Relaxed structures: Cmce LaOS(110) on P21/m V2O5(001)

2 cells of LaOS(110) on 4 of V2O5(001), with [1-10] along [1-10]; the film is strained by +4.3% and −0.7% in the plane and −1.5% along its normal. The learned potential PET-MAD placed the film on the substrate, for up to three pairs of terminations. DFT then relaxed up to 6 Å on each side of the interface, with the rest of the substrate held and the rest of the film rigid, and the same atoms of each slab alone.

The interface (28 La, 148 O, 28 S and 48 V atoms), relaxed in r2SCAN+rVV10:
252
Lattice="3.549 6.2482 0 -10.6471 6.2482 0 0 0 53.76" pbc="T T F"
O -0.884 1.88 7.125
O -7.982 8.128 7.125
O -4.433 8.128 7.125
O -0.884 8.128 7.125
O -7.987 5.883 8.507
O -4.438 5.883 8.507
O -0.889 5.883 8.507
O 2.66 5.883 8.507
V -0.886 1.484 8.63
V -7.984 7.732 8.63
V -4.435 7.732 8.63
V -0.886 7.732 8.63
O -9.762 7.757 9.242
O -6.213 7.757 9.242
O -2.664 7.757 9.242
O 0.885 7.757 9.242
O -4.439 3.382 9.371
O -0.889 3.382 9.371
O -7.988 9.631 9.371
O -4.439 9.631 9.371
V -7.988 4.907 9.927
V -4.439 4.907 9.927
V -0.89 4.907 9.927
V 2.659 4.907 9.927
O -6.213 5.21 10.389
O -2.664 5.21 10.389
O 0.885 5.21 10.389
O -6.213 11.458 10.389
O -0.89 0.82 10.87
O -7.989 7.068 10.87
O -4.439 7.068 10.87
O -0.89 7.068 10.87
V -9.764 7.382 11.316
V -6.215 7.382 11.316
V -2.665 7.382 11.316
V 0.884 7.382 11.316
O -2.664 2.663 11.845
O 0.885 2.663 11.845
O -6.213 8.911 11.845
O -2.664 8.911 11.845
O -4.439 4.529 12.016
O -0.89 4.529 12.016
O -7.988 10.777 12.016
O -4.439 10.778 12.016
V -6.214 4.567 12.62
V -2.665 4.567 12.62
V 0.884 4.567 12.62
V -6.214 10.815 12.62
O -9.76 6.4 12.747
O -6.211 6.4 12.747
O -2.662 6.4 12.747
O 0.887 6.4 12.747
O -0.887 1.953 14.117
O -6.211 4.147 14.128
O -2.662 4.147 14.128
O 0.887 4.147 14.128
O -7.985 8.201 14.117
O -4.436 8.201 14.117
O -0.887 8.201 14.117
O -6.211 10.395 14.128
O -7.985 5.948 15.498
O -4.436 5.948 15.498
O -0.887 5.948 15.498
O 2.662 5.948 15.498
V -0.887 1.554 15.642
V -7.985 7.802 15.642
V -4.436 7.802 15.642
V -0.887 7.802 15.642
O -9.76 7.808 16.242
O -6.211 7.808 16.242
O -2.662 7.808 16.242
O 0.887 7.808 16.242
O -4.436 3.425 16.397
O -0.887 3.425 16.397
O -7.985 9.673 16.397
O -4.436 9.673 16.397
V -7.985 4.974 16.928
V -4.436 4.974 16.928
V -0.887 4.974 16.928
V 2.662 4.974 16.928
O -6.211 5.287 17.399
O -2.662 5.287 17.399
O 0.887 5.287 17.399
O -6.211 11.535 17.399
O -0.887 0.85 17.842
O -7.985 7.098 17.842
O -4.436 7.098 17.842
O -0.887 7.098 17.842
V -9.76 7.411 18.313
V -6.211 7.411 18.313
V -2.662 7.411 18.313
V 0.887 7.411 18.313
O -2.662 2.712 18.845
O 0.887 2.712 18.845
O -6.211 8.96 18.845
O -2.662 8.96 18.845
O -4.436 4.577 18.999
O -0.887 4.577 18.999
O -7.985 10.826 18.999
O -4.436 10.826 18.999
V -6.211 4.583 19.599
V -2.662 4.583 19.599
V 0.887 4.583 19.599
V -6.211 10.831 19.599
O -9.76 6.437 19.743
O -6.211 6.437 19.743
O -2.662 6.437 19.743
O 0.887 6.437 19.743
O -0.887 1.99 21.114
O -6.211 4.184 21.124
O -2.662 4.184 21.124
O 0.887 4.184 21.124
O -7.985 8.238 21.114
O -4.436 8.238 21.114
O -0.887 8.238 21.114
O -6.211 10.432 21.124
O -8.02 5.981 22.485
O -4.395 5.996 22.535
O -0.902 5.996 22.521
O 2.631 6.016 22.532
V -0.888 1.641 22.634
V -8.005 7.861 22.624
V -4.445 7.874 22.626
V -0.882 7.875 22.632
O -6.223 7.812 23.198
O -2.657 7.865 23.243
O -2.662 1.616 23.271
O 0.861 1.598 23.259
O -4.419 3.481 23.405
O -0.902 3.488 23.408
O -8.015 9.715 23.367
O -4.447 9.718 23.373
V -7.998 5.021 23.889
V -4.425 5.024 23.934
V -0.891 5.036 23.929
V 2.625 5.006 23.904
O -6.21 5.335 24.385
O 0.86 5.328 24.424
O -6.235 11.545 24.398
O -2.652 5.337 24.471
O -8.017 7.092 24.825
O -0.901 0.921 24.948
O -4.432 7.163 24.892
O -0.886 7.151 24.86
V -6.233 7.408 25.238
V -2.656 7.5 25.248
V -9.764 7.424 25.336
V 0.88 7.495 25.311
O -6.279 8.974 25.708
O -2.594 9.015 25.841
O 0.921 2.689 25.935
O 2.632 4.66 25.932
O -2.757 2.727 26.025
O -4.427 4.705 26.021
O -4.438 10.823 25.972
O -0.911 4.598 26.097
V -6.248 10.764 26.441
V -6.228 4.647 26.553
V 0.907 4.628 26.602
V -2.659 4.781 26.626
O -6.306 6.491 26.726
O -9.7 6.383 26.794
O 0.808 6.508 26.787
O -2.587 6.559 26.785
O -6.314 10.234 27.959
O -6.255 4.237 28.088
O 1.143 4.252 28.107
O -2.776 4.367 28.201
La -0.151 8.196 28.669
La -8.706 5.845 29.281
S -0.863 2.962 29.543
S -5.565 6.749 29.757
O 0.373 6.481 29.894
O -1.961 7.95 29.912
O -4.749 10.134 30.154
O -7.107 11.554 30.203
S 0.616 2.139 30.684
S -4.76 5.167 30.765
La -1.68 5.817 30.803
La -6.823 9.366 30.807
La 2.015 6.298 31.531
La -3.166 9.231 31.456
S -2.492 3.025 31.95
S -7.68 6.47 32.057
O -0.117 5.601 32.585
O -2.728 7.114 32.615
O -5.358 8.841 32.615
O -8.063 10.353 32.643
S -4.029 3.413 33.297
S -9.321 6.59 33.316
La -4.888 6.626 33.441
La 0.466 3.476 33.462
La -1.168 6.834 34.403
La -6.491 9.958 34.403
S -1.639 1.36 34.612
S -6.963 4.484 34.612
O -0.663 4.637 35.236
O -5.986 7.761 35.236
O -3.336 6.169 35.292
O -8.659 9.293 35.292
S 2.967 6.319 35.91
S -2.356 9.443 35.91
La -2.826 3.97 36.121
La -8.15 7.094 36.121
La 0.897 4.223 37.067
La -4.427 7.347 37.067
S 0.014 7.349 37.283
S -5.309 10.473 37.283
O -1.256 3.581 37.897
O -6.579 6.705 37.897
O -3.933 5.124 37.957
O -9.256 8.248 37.957
S -1.652 7.604 38.572
S -6.976 10.728 38.572
La -0.76 1.357 38.785
La -6.084 4.481 38.785
La -2.36 4.734 39.729
La -7.684 7.858 39.729
S 0.717 5.508 39.939
S -4.606 8.632 39.939
O -1.856 2.537 40.562
O -4.529 4.069 40.618
O -7.179 5.661 40.562
O -9.852 7.193 40.618
S 1.775 4.219 41.236
S -3.549 7.343 41.236
La -0.47 8.118 41.448
La -5.793 11.242 41.448
La -0.308 2.133 42.384
La -5.632 5.257 42.384
S -1.17 5.251 42.548
S -6.494 8.375 42.548
O -2.448 1.506 43.206
O -7.772 4.63 43.206
O -5.128 3.043 43.283
O -10.451 6.168 43.283
S -2.812 5.42 43.865
S -8.135 8.544 43.865
La 1.599 5.52 44.193
La -3.725 8.644 44.193
La -3.596 2.632 45.016
La -8.92 5.756 45.016
S -0.409 3.31 45.346
S -5.733 6.434 45.346
O 0.311 6.683 45.748
O -5.012 9.807 45.748
O -2.124 8.021 45.803
O -7.448 11.146 45.803
La -1.657 6.032 46.424
La -6.981 9.156 46.424
S 0.725 2.131 46.689
S -4.599 5.255 46.689

The strained slab of Cmce LaOS(110) alone (28 La, 28 O and 28 S atoms), relaxed in r2SCAN+rVV10:
84
Lattice="3.549 6.2482 0 -10.6471 6.2482 0 0 0 30.72" pbc="T T F"
S -0.701 3.367 6.566
S -6.024 6.492 6.566
La -3.629 2.58 6.811
La -8.953 5.705 6.811
O 0.382 6.83 7.454
O -2.051 8.178 7.511
O -4.942 9.955 7.454
O -7.374 11.302 7.511
S 0.462 2.191 7.888
S -4.862 5.316 7.887
La -1.686 5.989 8.267
La -7.009 9.113 8.267
La 1.99 6.222 9.068
La -3.333 9.346 9.068
S -2.484 3.193 9.405
S -7.807 6.318 9.405
O -0.156 5.579 9.997
O -5.479 8.703 9.997
O -2.834 7.109 10.068
O -8.158 10.233 10.068
S -4.109 3.368 10.721
S -9.433 6.492 10.721
La 0.346 3.365 10.892
La -4.978 6.489 10.892
La -1.267 6.747 11.837
La -6.591 9.871 11.837
S -1.738 1.273 12.046
S -7.062 4.397 12.046
O -0.762 4.55 12.67
O -3.435 6.082 12.726
O -6.086 7.674 12.67
O -8.759 9.207 12.726
S 2.868 6.232 13.344
S -2.455 9.356 13.344
La -2.925 3.883 13.556
La -8.249 7.007 13.556
La 0.797 4.136 14.501
La -4.526 7.26 14.501
S -0.085 7.262 14.717
S -5.409 10.386 14.717
O -1.355 3.494 15.331
O -6.678 6.618 15.331
O -4.032 5.037 15.391
O -9.355 8.161 15.391
S -1.751 7.517 16.006
S -7.075 10.641 16.006
La -0.859 1.27 16.219
La -6.183 4.394 16.219
La -2.46 4.647 17.164
La -7.783 7.771 17.164
S 0.618 5.421 17.373
S -4.705 8.546 17.373
O -1.955 2.45 17.996
O -7.278 5.574 17.996
O -4.628 3.983 18.053
O -9.951 7.107 18.053
S 1.676 4.132 18.671
S -3.648 7.256 18.671
La -0.569 8.032 18.882
La -5.893 11.156 18.882
La -0.407 2.046 19.819
La -5.731 5.17 19.819
S -1.269 5.164 19.982
S -6.593 8.288 19.982
O 1.002 7.667 20.641
O -4.322 10.791 20.641
O -1.678 9.205 20.717
O -7.001 12.329 20.717
S -2.911 5.333 21.299
S -8.235 8.457 21.299
La 1.5 5.433 21.627
La -3.824 8.557 21.627
La -3.695 2.545 22.451
La -9.019 5.67 22.451
S -0.508 3.223 22.78
S -5.832 6.347 22.78
O 0.212 6.597 23.182
O -2.224 7.935 23.238
O -5.111 9.721 23.182
O -7.547 11.059 23.238
La -1.756 5.945 23.859
La -7.08 9.069 23.859
S 0.626 2.045 24.123
S -4.698 5.169 24.123
